Relaxed point defects in As7In8Te2Cs (P-4m2)

Each is one defect in a periodic cell, named by the atoms that it adds and removes. Nearby atoms may have rearranged, and its site needn't be the most stable one. Unless it was free, the lattice is the bulk crystal's, which may come from another functional.

One Te vacancy (As35Cs5In40Te9, charge +2), relaxed in r2SCAN:
89
Lattice="-8.709 4.3545 0 4.3545 8.709 0 0 4.3545 -29.4766" pbc="T T T"
In -6.534 8.713 -27.997
In -2.179 8.711 -28
In 2.178 8.712 -28.002
In -2.174 13.065 -27.999
In 2.177 13.064 -27.997
As -2.183 6.532 -26.469
As -6.537 10.892 -26.47
As -2.178 10.887 -26.471
As 2.179 10.884 -26.469
As -2.171 15.243 -26.471
In -4.355 6.529 -24.979
In -0.007 6.537 -24.991
In -4.357 10.889 -24.994
In 0.001 10.879 -24.99
In -4.348 15.235 -24.995
As -0.002 4.352 -23.459
As -4.366 8.716 -23.454
As -4.327 13.064 -23.451
As 0.012 13.053 -23.452
As -0.031 8.706 -23.447
In -2.162 4.358 -21.98
In -6.548 8.704 -21.987
In -2.211 8.741 -21.956
In 2.178 8.711 -22.025
In -2.149 13.023 -21.96
As -6.457 6.527 -20.435
As -2.253 6.532 -20.428
As -6.461 10.887 -20.445
As -2.178 10.884 -20.363
As 2.107 10.886 -20.439
In 0.002 6.969 -19.243
In -4.353 14.804 -19.241
In -4.359 6.532 -18.801
In -4.339 10.867 -18.836
In -0.017 10.906 -18.833
Te -4.59 8.716 -17.071
Te -0.031 8.656 -17.091
Te -4.324 13.115 -17.091
Te 0.226 13.058 -17.069
Cs -2.177 10.88 -14.608
Cs -6.502 6.483 -14.511
Cs -2.21 6.585 -14.516
Cs 2.18 6.562 -14.514
Cs 2.173 10.85 -14.517
Te 0.002 4.35 -12.364
Te -4.352 4.334 -12.323
Te -4.356 8.724 -12.33
Te -0.005 8.718 -12.323
Te -4.35 13.051 -12.324
In -2.17 4.352 -10.557
In -6.537 8.706 -10.559
In -2.184 8.712 -10.543
In 2.178 8.706 -10.546
In -2.173 13.054 -10.541
As -6.535 6.531 -9.063
As -2.177 6.527 -9.062
As 2.17 6.525 -9.061
As 2.181 10.886 -9.061
As -2.178 10.882 -9.048
In -4.356 6.529 -7.55
In 0 2.174 -7.543
In -0.003 6.528 -7.543
In -4.362 10.882 -7.544
In 0.004 10.883 -7.543
As -4.356 4.354 -6.046
As 0 4.35 -6.043
As -4.355 8.705 -6.046
As 0 8.706 -6.044
As -4.357 13.06 -6.044
In -6.532 4.349 -4.54
In -2.179 4.353 -4.539
In -6.531 8.704 -4.539
In -2.178 8.707 -4.539
In 2.176 8.706 -4.536
As -2.179 2.176 -3.03
As -6.533 6.528 -3.029
As -2.177 6.53 -3.029
As 2.178 6.528 -3.029
As -2.177 10.883 -3.028
In -0.002 2.177 -1.532
In -4.355 6.533 -1.532
In 0 6.53 -1.533
In -4.355 10.886 -1.531
In 0 10.887 -1.53
As -4.357 4.357 -0.011
As -0.001 4.354 -0.012
As -4.352 8.708 -0.012
As 0.002 8.709 -0.013
As 4.354 8.708 -0.012

One Te vacancy (As35Cs5In40Te9, charge -2), loosely relaxed in r2SCAN:
89
Lattice="-8.709 4.3545 0 4.3545 8.709 0 0 4.3545 -29.4766" pbc="T T T"
As -8.706 8.706 -29.467
As -4.348 8.708 -29.47
As 0.002 8.706 -29.467
As -4.357 13.063 -29.465
As -0.003 13.062 -29.469
In -6.525 8.711 -27.934
In -2.174 8.708 -27.928
In 2.176 8.71 -27.925
In -2.179 13.068 -27.929
In 2.177 13.067 -27.935
As -2.174 6.531 -26.425
As -6.531 10.885 -26.424
As -2.178 10.888 -26.427
As 2.177 10.892 -26.427
As -2.178 15.246 -26.427
In -4.354 6.535 -24.889
In 0.002 6.518 -24.877
In -4.353 10.892 -24.888
In -0.001 10.889 -24.89
In -4.356 15.258 -24.879
As -0.002 4.355 -23.368
As -4.343 8.712 -23.394
As 0.006 8.712 -23.402
As -4.366 13.067 -23.399
As -0.013 13.067 -23.394
In -2.159 8.681 -21.852
In -2.2 13.092 -21.851
In -2.212 4.359 -21.836
In -6.501 8.703 -21.839
In 2.173 8.714 -21.838
As -6.623 10.888 -20.352
As -2.183 10.887 -20.369
As -6.639 6.535 -20.326
As -2.073 6.53 -20.325
As 2.259 10.887 -20.343
In -4.356 6.535 -19.014
In 0.044 10.836 -18.913
In -4.413 10.935 -18.916
In 0.038 6.028 -18.537
In 4.315 11.388 -18.534
Te -4.568 8.684 -17.164
Te 0.21 13.089 -17.168
Te -0.045 8.716 -17.113
Te -4.317 13.053 -17.111
Cs -2.178 10.883 -14.968
Cs -6.538 6.472 -14.898
Cs -2.178 6.589 -14.893
Cs 2.177 6.574 -14.905
Cs 2.17 10.835 -14.905
Te -4.362 4.344 -12.411
Te -0.002 4.353 -12.434
Te -4.35 8.719 -12.408
Te 0.003 8.71 -12.388
Te -4.358 13.054 -12.389
In -2.18 4.348 -10.658
In -6.531 8.705 -10.657
In -2.178 8.709 -10.635
In 2.177 8.703 -10.625
In -2.179 13.054 -10.635
As -6.532 6.532 -9.125
As -2.176 6.522 -9.126
As 2.174 6.518 -9.118
As -2.178 10.881 -9.109
As 2.18 10.89 -9.119
In 0.002 2.177 -7.598
In -4.354 6.527 -7.603
In -0.004 6.524 -7.598
In -4.358 10.879 -7.592
In 0.003 10.886 -7.594
As -4.357 4.354 -6.076
As 0.001 4.35 -6.075
As -4.351 8.701 -6.076
As 0.001 8.704 -6.08
As -4.357 13.061 -6.079
In -2.178 4.351 -4.551
In -6.529 8.703 -4.55
In -2.174 8.704 -4.55
In 2.176 8.703 -4.551
In -6.535 4.352 -4.55
As -2.177 2.173 -3.036
As -6.53 6.529 -3.031
As -2.174 6.528 -3.034
As 2.177 6.527 -3.033
As -2.177 10.882 -3.035
In 0 2.173 -1.503
In -4.351 6.532 -1.502
In 0.001 6.529 -1.501
In -4.354 10.883 -1.503
In 0.001 10.884 -1.504

One Te vacancy (As35Cs5In40Te9, charge -1, atomic moments summing to 0.6 μB), relaxed in r2SCAN:
89
Lattice="-8.709 4.3545 0 4.3545 8.709 0 0 4.3545 -29.4766" pbc="T T T"
As -8.708 8.707 -29.473
As -4.353 8.707 -29.472
As 0.003 8.705 -29.471
As -4.357 13.062 -29.471
As 0.001 13.064 -29.473
In -6.531 8.711 -27.937
In -2.175 8.708 -27.934
In 2.178 8.71 -27.93
In -2.178 13.07 -27.938
In 2.179 13.067 -27.936
As -2.171 6.531 -26.427
As -6.533 10.886 -26.425
As -2.178 10.889 -26.436
As 2.178 10.89 -26.426
As -2.184 15.245 -26.429
In -4.356 6.533 -24.9
In 0.002 6.521 -24.877
In -4.35 10.888 -24.895
In -0.004 10.89 -24.897
In -4.358 15.254 -24.879
As -0.003 4.354 -23.363
As -4.329 8.707 -23.397
As 0.008 8.716 -23.393
As -4.366 13.061 -23.391
As -0.029 13.068 -23.397
In -2.224 4.357 -21.851
In -6.489 8.707 -21.854
In -2.155 8.686 -21.843
In 2.174 8.712 -21.834
In -2.204 13.09 -21.843
As -2.182 10.887 -20.351
As -2.092 6.516 -20.324
As -6.618 6.55 -20.324
As -6.613 10.88 -20.347
As 2.25 10.895 -20.342
In -4.355 6.537 -18.972
In 0.045 10.799 -18.896
In -4.411 10.971 -18.897
In 0.021 5.992 -18.619
In 4.331 11.429 -18.62
Te -4.56 8.714 -17.151
Te 0.202 13.06 -17.161
Te -0.04 8.601 -17.143
Te -4.32 13.169 -17.149
Cs -2.179 10.886 -14.97
Cs -6.519 6.483 -14.842
Cs -2.193 6.583 -14.839
Cs 2.149 10.825 -14.849
Cs -6.508 10.947 -14.849
Te -4.361 4.341 -12.398
Te -0.001 4.348 -12.429
Te -4.35 8.723 -12.396
Te -0.003 8.711 -12.383
Te -4.351 13.057 -12.382
In -2.178 4.349 -10.654
In -6.534 8.702 -10.652
In -2.179 8.709 -10.63
In 2.178 8.701 -10.63
In -2.176 13.053 -10.629
As -6.532 6.531 -9.12
As -2.177 6.522 -9.122
As 2.174 6.519 -9.119
As -2.178 10.88 -9.105
As 2.18 10.887 -9.12
In 0 2.176 -7.6
In -4.354 6.528 -7.601
In -0.002 6.524 -7.601
In -4.359 10.879 -7.595
In 0.005 10.885 -7.597
As 0 4.35 -6.079
As -4.355 4.353 -6.079
As -4.352 8.701 -6.078
As 0.001 8.704 -6.083
As -4.356 13.06 -6.082
In -6.534 4.349 -4.556
In -2.178 4.351 -4.553
In -6.531 8.703 -4.555
In -2.173 8.703 -4.554
In 2.176 8.703 -4.556
As -2.178 2.172 -3.041
As -6.53 6.527 -3.039
As -2.175 6.527 -3.038
As 2.177 6.527 -3.039
As -2.178 10.882 -3.04
In 0 2.174 -1.509
In -4.353 6.529 -1.506
In 0.001 6.529 -1.504
In -4.356 10.884 -1.508
In 0 10.885 -1.509

One As vacancy (As34Cs5In40Te10, charge -3), relaxed in r2SCAN:
89
Lattice="-8.709 4.3545 0 4.3545 8.709 0 0 4.3545 -29.4766" pbc="T T T"
As -4.53 8.736 -29.401
As 0.168 13.036 -29.401
In -7.087 8.962 -28.195
In 2.727 12.816 -28.195
In -2.197 8.669 -28.054
In -2.164 13.106 -28.053
In 2.174 8.71 -27.982
As -2.136 6.411 -26.618
As -2.223 15.364 -26.62
As -2.178 10.887 -26.522
As -6.523 10.921 -26.422
As 2.165 10.854 -26.423
In -4.357 6.529 -25.148
In -0.038 6.579 -25.019
In -4.333 10.879 -24.989
In -0.023 10.891 -24.987
In -4.319 15.191 -25.021
As 0 4.353 -23.493
As -4.338 8.672 -23.485
As -0.016 13.098 -23.483
As -0.027 8.717 -23.422
As -4.329 13.053 -23.423
In -2.177 4.357 -22.001
In -6.531 8.707 -22.003
In 2.177 8.711 -21.966
In -2.2 8.7 -21.94
In -2.156 13.074 -21.94
As -2.182 6.514 -20.41
As -6.526 6.551 -20.41
As -6.526 10.878 -20.43
As -2.177 10.887 -20.404
As 2.174 10.896 -20.427
In -4.353 6.533 -18.902
In 0.006 6.527 -18.925
In -4.359 10.888 -18.912
In 0.005 10.88 -18.91
In -4.356 15.248 -18.921
Te 0.005 4.357 -17.122
Te -4.351 8.714 -17.112
Te 0.003 8.7 -17.125
Te -4.36 13.07 -17.128
Te -0.004 13.057 -17.117
Cs -6.533 6.535 -14.74
Cs -2.175 6.532 -14.738
Cs 2.177 6.532 -14.735
Cs -2.18 10.884 -14.736
Cs 2.176 10.885 -14.735
Te -4.352 4.36 -12.363
Te 0.008 4.35 -12.354
Te -4.362 8.711 -12.356
Te -0.01 8.706 -12.364
Te -4.359 13.064 -12.366
In -2.174 4.348 -10.567
In -2.186 8.714 -10.564
In 2.171 8.699 -10.575
In -2.177 13.071 -10.574
In -6.531 8.706 -10.549
As -2.182 6.53 -9.067
As 2.168 6.535 -9.051
As -2.182 10.898 -9.07
As 2.178 10.872 -9.071
As -6.527 6.524 -9.049
In -0.004 2.151 -7.506
In -4.343 6.516 -7.493
In -0.018 6.543 -7.5
In -4.357 10.909 -7.504
In -0.002 10.884 -7.527
As -4.314 4.328 -6.003
As -0.02 4.346 -6.034
As -4.342 8.715 -6.031
As -0.048 8.731 -6.005
As -4.358 13.062 -5.976
In -6.536 8.707 -4.516
In -6.483 4.316 -4.445
In -2.145 4.298 -4.403
In 2.119 8.745 -4.446
In -2.216 8.762 -4.402
As -6.497 6.541 -3.043
As -2.182 6.53 -2.976
As 2.128 6.519 -3.046
As -2.064 2.139 -2.848
As -2.3 10.922 -2.848
In 0 6.493 -1.452
In -4.366 6.566 -1.454
In -0.005 10.885 -1.457
In 0.244 1.598 -1.282
In -4.612 11.454 -1.286
As 0.013 4.171 -0.075
As -4.375 8.888 -0.076

One As vacancy (As34Cs5In40Te10, charge +1), relaxed in r2SCAN:
89
Lattice="-8.709 4.3545 0 4.3545 8.709 0 0 4.3545 -29.4766" pbc="T T T"
As -0.008 8.7 -29.459
As -4.346 13.047 -29.455
As 0.002 13.053 -29.456
As -4.353 17.403 -29.463
As -4.358 8.697 -29.445
In 2.176 8.694 -27.971
In 2.182 13.057 -27.959
In -6.541 8.681 -27.948
In -2.179 8.708 -27.941
In -2.169 13.035 -27.946
As -2.162 6.522 -26.425
As -6.532 10.873 -26.44
As -2.163 10.869 -26.389
As 2.164 10.869 -26.441
As -2.19 15.206 -26.414
In -4.346 6.49 -24.945
In 0.021 6.535 -24.924
In -4.372 10.888 -24.931
In 0.028 10.868 -24.888
In -4.389 15.192 -24.933
As -0.033 4.331 -23.416
As -4.311 8.697 -23.424
As -0.004 8.673 -23.352
As -4.373 13.029 -23.35
As 0.016 13.052 -23.387
In -6.521 8.281 -22.134
In -2.182 4.361 -21.855
In -2.16 13.008 -21.881
In -2.185 8.683 -21.832
In 2.162 8.818 -21.847
As -1.935 6.522 -20.359
As -2.379 10.88 -20.363
As -6.45 6.46 -20.304
As 2.099 10.921 -20.288
In 0.557 6.655 -19.13
In -4.809 10.995 -19.089
In -4.153 6.574 -18.869
In -0.171 10.914 -18.831
In -4.359 15.303 -18.846
Te 0.083 4.526 -17.286
Te -4.393 8.846 -17.28
Te -0.015 8.667 -17.208
Te -4.405 13.061 -17.197
Te 0.004 13.11 -17.113
Cs -6.554 6.595 -14.777
Cs 2.184 10.904 -14.759
Cs -2.176 6.557 -14.716
Cs 2.176 6.557 -14.66
Cs -2.186 10.902 -14.724
Te -4.362 4.374 -12.373
Te -0.007 4.357 -12.366
Te -4.356 8.714 -12.365
Te -0.002 8.733 -12.363
Te -4.353 13.089 -12.368
In -2.189 4.354 -10.605
In -6.537 8.704 -10.599
In -2.18 8.711 -10.596
In 2.179 8.711 -10.6
In -2.178 13.065 -10.6
As -6.535 6.53 -9.081
As -2.181 6.53 -9.086
As 2.173 6.53 -9.087
As -2.181 10.887 -9.082
As 2.171 10.887 -9.085
In -0.007 2.175 -7.571
In -4.356 6.529 -7.57
In -0.004 6.527 -7.573
In -4.36 10.883 -7.571
In -0.004 10.883 -7.568
As -0.003 8.703 -6.051
As -4.359 13.06 -6.051
As -4.357 4.351 -6.05
As -0.002 4.35 -6.05
As -4.354 8.705 -6.05
In -6.535 4.347 -4.541
In -2.18 4.348 -4.54
In -6.533 8.701 -4.542
In -2.178 8.701 -4.538
In 2.174 8.699 -4.54
As -2.181 2.169 -3.017
As -6.534 6.524 -3.015
As -2.18 6.522 -3.014
As 2.177 6.521 -3.015
As -2.174 10.879 -3.016
In -0.004 2.168 -1.511
In -4.358 6.518 -1.506
In -0.001 6.522 -1.51
In -4.352 10.869 -1.511
In 0.001 10.88 -1.505

One As vacancy (As34Cs5In40Te10, charge -1), relaxed in r2SCAN:
89
Lattice="-8.709 4.3545 0 4.3545 8.709 0 0 4.3545 -29.4766" pbc="T T T"
As -0.03 4.363 -29.418
As -4.357 8.711 -29.431
As 0.006 8.702 -29.432
As -4.323 13.048 -29.417
As 0.001 13.062 -29.417
In -6.547 8.723 -27.911
In -2.174 8.712 -27.896
In 2.196 8.696 -27.91
In -2.152 13.026 -27.847
In 2.154 13.105 -27.848
As -6.533 10.886 -26.39
As 2.173 10.879 -26.406
As -2.175 15.25 -26.405
As -2.204 6.586 -26.323
As -2.149 10.834 -26.321
In -4.357 15.239 -24.893
In -4.418 6.634 -24.793
In 0.013 6.576 -24.823
In -4.369 10.837 -24.825
In 0.065 10.779 -24.79
As 0.001 13.063 -23.456
As -0.007 4.349 -23.405
As -4.35 13.063 -23.406
As 0.174 8.642 -23.162
As -4.528 8.772 -23.162
In -2.208 4.376 -21.944
In -2.177 8.707 -21.875
In -2.148 13.043 -21.948
In 2.488 8.543 -21.499
In -6.839 8.874 -21.502
As -6.561 6.479 -20.377
As -2.142 6.504 -20.412
As -2.212 10.913 -20.417
As 2.203 10.937 -20.375
In 0.322 6.137 -19.363
In -4.671 11.28 -19.36
In -4.341 6.556 -18.935
In -0.019 10.858 -18.935
In -4.357 15.239 -18.812
Te 0.116 8.443 -17.51
Te -4.475 8.974 -17.512
Te -0.027 4.391 -17.127
Te -4.322 13.024 -17.124
Te -0.001 13.061 -17.145
Cs -2.203 6.607 -14.963
Cs -2.15 10.803 -14.963
Cs -6.515 6.585 -14.917
Cs 2.161 10.832 -14.914
Cs -6.53 10.883 -14.836
Te -0.013 4.35 -12.409
Te -4.355 4.354 -12.415
Te -4.35 8.711 -12.392
Te 0 8.704 -12.393
Te -4.337 13.062 -12.407
In -2.186 4.35 -10.645
In -6.545 8.704 -10.642
In -2.176 8.707 -10.626
In 2.193 8.705 -10.642
In -2.167 13.06 -10.64
As -6.532 6.529 -9.108
As -2.179 6.525 -9.105
As 2.176 6.527 -9.109
As -2.175 10.886 -9.101
As 2.178 10.883 -9.11
In -0.001 2.174 -7.585
In -4.356 6.531 -7.581
In -0.002 6.528 -7.583
In -4.357 10.882 -7.581
In 0.004 10.88 -7.579
As -4.355 4.352 -6.057
As 0.002 4.35 -6.056
As -4.352 8.706 -6.053
As 0 8.704 -6.052
As -4.355 13.06 -6.056
In -6.531 4.352 -4.526
In -2.177 4.352 -4.528
In -6.531 8.703 -4.525
In -2.176 8.708 -4.52
In 2.179 8.701 -4.523
As -2.186 2.173 -3.007
As -6.532 6.528 -3
As -2.166 6.529 -3.004
As 2.185 6.524 -2.999
As -2.183 10.888 -2.997
In -0.009 2.173 -1.476
In -4.346 6.528 -1.475
In 0.011 6.528 -1.463
In -0.007 10.885 -1.464
In -4.354 10.882 -1.447

One As vacancy (As34Cs5In40Te10, charge -2, atomic moments summing to 0.6 μB), relaxed in r2SCAN:
89
Lattice="-8.709 4.3545 0 4.3545 8.709 0 0 4.3545 -29.4766" pbc="T T T"
As -4.421 8.728 -29.447
As 0.063 13.045 -29.45
In -6.894 9.006 -28.324
In 2.535 12.77 -28.324
In -2.169 8.68 -28.012
In -2.19 13.093 -28.018
In 2.175 8.71 -27.927
As -2.119 6.367 -26.682
As -2.242 15.406 -26.686
As -2.18 10.887 -26.499
As -6.536 10.888 -26.439
As 2.173 10.887 -26.44
In -4.359 6.529 -25.206
In -0.052 6.54 -25.034
In -4.343 10.869 -24.983
In -0.018 10.9 -24.98
In -4.309 15.233 -25.038
As -0.003 4.353 -23.486
As -4.337 8.651 -23.519
As -0.022 8.702 -23.466
As -4.338 13.071 -23.47
As -0.023 13.118 -23.516
In -2.191 4.365 -22.006
In -6.522 8.698 -22.009
In -2.195 8.696 -21.968
In 2.176 8.712 -21.989
In -2.169 13.076 -21.968
As -6.518 10.879 -20.459
As 2.165 10.894 -20.454
As -6.53 6.543 -20.43
As -2.181 6.521 -20.431
As -2.179 10.886 -20.443
In -4.355 6.531 -18.917
In 0.012 6.526 -18.945
In -4.355 10.888 -18.931
In -0.002 10.881 -18.932
In -4.363 15.253 -18.938
Te 0.002 8.701 -17.154
Te -4.364 13.072 -17.156
Te 0.004 4.36 -17.144
Te -4.354 8.715 -17.138
Te -0.011 13.056 -17.141
Cs -6.532 6.533 -14.739
Cs -2.176 6.529 -14.738
Cs 2.177 6.531 -14.734
Cs -2.178 10.882 -14.735
Cs 2.176 10.884 -14.736
Te 0.007 4.346 -12.322
Te -4.347 4.356 -12.338
Te -4.361 8.71 -12.327
Te -0.009 8.707 -12.337
Te -4.359 13.06 -12.339
In 2.171 8.703 -10.555
In -2.174 13.065 -10.556
In -2.174 4.352 -10.545
In -6.53 8.706 -10.528
In -2.184 8.708 -10.543
As -6.514 6.52 -9.025
As -2.18 6.53 -9.03
As 2.155 6.539 -9.025
As -2.182 10.892 -9.043
As 2.177 10.877 -9.045
In 0.005 2.159 -7.506
In -4.34 6.504 -7.462
In -0.021 6.556 -7.465
In -4.366 10.901 -7.503
In -0.002 10.884 -7.507
As -4.323 4.312 -5.954
As -0.01 4.344 -6.011
As -4.35 8.716 -6.009
As -0.038 8.748 -5.955
As -4.357 13.062 -5.983
In -6.535 8.708 -4.49
In -6.52 4.312 -4.434
In -2.129 4.27 -4.395
In -2.23 8.794 -4.393
In 2.158 8.751 -4.434
As -6.509 6.532 -3.014
As -2.179 6.531 -3.015
As 2.148 6.53 -3.015
As -2.02 2.118 -2.797
As -2.338 10.944 -2.796
In -4.338 6.537 -1.498
In -0.021 6.521 -1.496
In -0.001 10.887 -1.488
In 0.289 1.811 -1.153
In -4.648 11.247 -1.156
As 0.027 4.29 -0.023
As -4.388 8.77 -0.025

One In vacancy (As35Cs5In39Te10, charge -3), loosely relaxed in r2SCAN:
89
Lattice="-8.709 4.3545 0 4.3545 8.709 0 0 4.3545 -29.4766" pbc="T T T"
In -2.062 8.705 -28.119
In 2.065 8.703 -28.146
In -2.065 13.07 -28.147
In 2.064 13.069 -28.118
In -6.529 8.71 -28.047
As -2.176 6.532 -26.531
As -6.539 10.906 -26.524
As -2.172 10.892 -26.54
As 2.171 10.881 -26.54
As -2.169 15.222 -26.524
In -4.343 10.896 -25.056
In -4.365 15.23 -25.058
In -4.347 6.543 -25.039
In -0.006 6.516 -25.038
In 0 10.885 -25.05
As 0 4.34 -23.477
As -4.356 8.72 -23.478
As -0.005 8.705 -23.48
As -4.354 13.064 -23.477
As 0.005 13.065 -23.48
In -2.177 4.353 -21.978
In -6.532 8.71 -21.979
In -2.178 8.711 -21.979
In 2.174 8.71 -21.984
In -2.175 13.066 -21.984
As -6.531 6.532 -20.427
As -2.179 6.532 -20.428
As -6.533 10.888 -20.429
As -2.178 10.89 -20.428
As 2.176 10.884 -20.426
In -4.356 6.531 -18.914
In -0.001 6.534 -18.918
In -4.356 10.886 -18.917
In -0.002 10.885 -18.915
In -4.354 15.242 -18.915
Te 0.004 4.357 -17.13
Te -4.359 8.709 -17.127
Te -0.005 8.709 -17.128
Te -4.356 13.064 -17.13
Te 0 13.062 -17.127
Cs -6.533 6.536 -14.685
Cs -2.178 6.533 -14.687
Cs 2.177 6.529 -14.684
Cs -2.179 10.881 -14.685
Cs 2.178 10.884 -14.684
Te -4.359 4.353 -12.331
Te -0.002 4.354 -12.323
Te -4.352 8.708 -12.332
Te 0.005 8.709 -12.324
Te -4.356 13.064 -12.336
In -2.185 4.357 -10.521
In -6.529 8.707 -10.523
In -2.176 8.704 -10.522
In 2.185 8.699 -10.519
In -2.181 13.062 -10.524
As -6.542 6.529 -9.024
As -2.185 6.533 -9.018
As 2.183 6.523 -9.018
As -2.165 10.884 -9.025
As 2.177 10.883 -9.029
In -0.011 2.184 -7.458
In -4.372 6.541 -7.46
In -0.001 6.528 -7.461
In -4.337 10.876 -7.463
In 0.009 10.876 -7.458
As -4.331 4.359 -5.984
As -0.002 4.354 -5.973
As -4.352 8.709 -5.96
As 0.002 8.705 -5.975
As -4.373 13.056 -5.985
In -6.529 4.354 -4.469
In -2.175 4.458 -4.372
In -2.174 8.586 -4.383
In 2.176 8.603 -4.377
In -6.531 8.83 -4.385
As -2.177 2.175 -3.008
As -6.529 6.547 -3.004
As -2.178 10.87 -3.004
As -1.885 6.526 -2.769
As 1.888 6.537 -2.771
In -4.256 6.544 -1.606
In -4.451 10.874 -1.605
In -0.005 2.268 -1.435
In 0.007 10.793 -1.434
As -0.005 4.636 -0.264
As 0.007 8.424 -0.265
As -4.336 4.362 -0.036
As -4.355 8.708 -0.027
As 4.339 8.702 -0.035

One In vacancy (As35Cs5In39Te10, charge -2, atomic moments summing to 0.6 μB), loosely relaxed in r2SCAN:
89
Lattice="-8.709 4.3545 0 4.3545 8.709 0 0 4.3545 -29.4766" pbc="T T T"
In -2.081 8.713 -28.097
In 2.086 8.725 -28.124
In -2.084 13.045 -28.125
In 2.081 13.06 -28.099
In -6.53 8.709 -28.039
As -2.175 6.531 -26.535
As -6.548 10.908 -26.532
As -2.181 10.888 -26.522
As 2.18 10.885 -26.524
As -2.16 15.217 -26.533
In -4.346 6.545 -25.029
In -0.007 6.515 -25.027
In -4.358 10.902 -25.042
In 0.001 10.886 -25.034
In -4.35 15.226 -25.044
As 0.003 4.339 -23.484
As -4.359 8.721 -23.485
As -0.006 8.703 -23.484
As -4.354 13.065 -23.476
As 0.005 13.068 -23.484
In -2.175 4.352 -21.976
In -6.532 8.708 -21.976
In -2.181 8.712 -21.978
In 2.172 8.71 -21.98
In -2.172 13.065 -21.979
As -6.531 6.532 -20.435
As -2.178 6.532 -20.439
As -6.533 10.887 -20.438
As -2.178 10.889 -20.436
As 2.176 10.884 -20.434
In -4.353 6.532 -18.92
In 0 6.536 -18.924
In -4.357 10.888 -18.922
In -0.002 10.886 -18.919
In -4.354 15.243 -18.919
Te 0.003 4.359 -17.142
Te -4.358 8.711 -17.141
Te -0.006 8.71 -17.139
Te -4.356 13.065 -17.141
Te -0.002 13.064 -17.14
Cs -6.533 6.534 -14.699
Cs -2.177 6.533 -14.698
Cs 2.177 6.53 -14.697
Cs -2.177 10.88 -14.698
Cs 2.177 10.884 -14.698
Te -4.359 4.356 -12.317
Te -0.006 4.354 -12.311
Te -4.352 8.707 -12.319
Te 0.006 8.709 -12.314
Te -4.353 13.063 -12.317
In -2.186 4.357 -10.521
In -6.531 8.706 -10.525
In -2.174 8.703 -10.524
In 2.184 8.697 -10.518
In -2.179 13.061 -10.521
As -6.544 6.53 -9.016
As -2.187 6.534 -9.013
As 2.185 6.521 -9.011
As -2.164 10.882 -9.017
As 2.177 10.883 -9.023
In -0.013 2.185 -7.464
In -4.374 6.546 -7.469
In -0.002 6.528 -7.472
In -4.334 10.87 -7.47
In 0.011 10.878 -7.464
As -4.333 4.364 -5.983
As -0.005 4.357 -5.968
As 0.005 8.703 -5.971
As -4.373 13.052 -5.983
As -4.351 8.708 -5.944
In -6.531 4.354 -4.489
In -2.181 4.478 -4.389
In -2.163 8.578 -4.395
In 2.181 8.583 -4.392
In -6.539 8.838 -4.398
As -2.178 2.175 -3.024
As -6.522 6.551 -3.004
As -2.184 10.867 -3.002
As -1.873 6.521 -2.737
As 1.876 6.539 -2.741
In -4.258 6.529 -1.606
In -4.45 10.891 -1.607
In -0.01 2.261 -1.48
In 0.01 10.8 -1.475
As -0.012 4.622 -0.237
As 0.012 8.437 -0.239
As -0.011 0.013 -0.031
As -4.342 4.343 -0.031
As -4.354 8.709 -0.036

One interstitial Te atom (As35Cs5In40Te11, charge -2), loosely relaxed in r2SCAN:
91
Lattice="-8.709 4.3545 0 4.3545 8.709 0 0 4.3545 -29.4766" pbc="T T T"
In -6.611 8.63 -27.985
In -2.286 8.646 -27.984
In -2.044 12.947 -28.007
In 2.225 13.142 -27.956
Te 1.048 7.3 -27.83
In -5.399 13.127 -27.217
As -2.079 10.798 -26.477
As -2.23 15.102 -26.479
As -2.293 6.539 -26.383
As 2.262 11.058 -26.385
As -6.484 9.761 -25.601
In -4.392 11.328 -25.256
In -4.468 6.597 -24.867
In -0.047 6.581 -24.918
In 0.062 10.913 -24.919
In -4.315 15.439 -24.802
As -4.32 8.877 -23.481
As 0.029 8.748 -23.381
As -0.025 13.079 -23.367
As -4.318 13.182 -23.334
As -0.071 4.461 -23.21
In -2.213 8.647 -21.928
In -6.461 8.723 -21.93
In 2.206 8.697 -21.88
In 2.109 13.011 -21.79
In -2.171 13.052 -21.837
As -6.511 6.555 -20.356
As -2.175 10.839 -20.364
As -6.51 10.877 -20.352
As -2.181 6.523 -20.323
As 2.138 10.834 -20.297
In 0.017 6.519 -18.87
In -4.34 10.89 -18.863
In -4.344 15.249 -18.877
In -4.356 6.549 -18.842
In -0.04 10.858 -18.829
Te 0.01 4.347 -17.078
Te -4.355 8.722 -17.058
Te -0.018 8.678 -17.06
Te -4.342 13.073 -17.087
Te -0.005 13.06 -17.074
Cs -6.529 6.532 -14.797
Cs -2.19 6.515 -14.789
Cs -6.531 10.884 -14.792
Cs -2.177 10.882 -14.793
Cs 2.175 10.877 -14.811
Te -4.371 4.337 -12.414
Te -0.008 4.344 -12.416
Te -4.359 8.701 -12.409
Te -0.004 8.701 -12.415
Te -4.364 13.056 -12.406
In -2.191 4.333 -10.662
In -6.539 8.696 -10.657
In -2.178 8.703 -10.653
In 2.167 8.692 -10.651
In -2.188 13.051 -10.645
As -2.192 6.514 -9.167
As -6.544 6.523 -9.148
As 2.169 6.515 -9.147
As -2.189 10.875 -9.142
As 2.159 10.87 -9.149
In -0.018 2.162 -7.635
In -4.361 6.528 -7.64
In -0.021 6.504 -7.649
In -4.366 10.875 -7.621
In -0.013 10.877 -7.622
As -0.045 8.679 -6.153
As -0.022 4.335 -6.137
As -4.36 4.358 -6.14
As -4.373 8.694 -6.129
As -4.366 13.054 -6.127
In -6.529 4.356 -4.606
In -2.191 4.357 -4.597
In -6.556 8.67 -4.61
In -2.203 8.685 -4.589
In 2.132 8.662 -4.646
As -2.27 2.133 -3.175
As -6.567 6.516 -3.087
As -2.213 6.521 -3.078
As 2.165 6.497 -3.134
As -2.189 10.886 -3.131
In -0.112 2.128 -1.652
In 0.013 6.583 -1.583
In -4.369 10.87 -1.602
In -0.041 10.903 -1.564
In -4.399 6.544 -1.52
As -0.282 4.336 -0.241
As -4.185 8.743 -0.116
As 0.099 8.736 -0.068
As 4.315 8.669 -0.116
As -4.454 4.354 -0.043
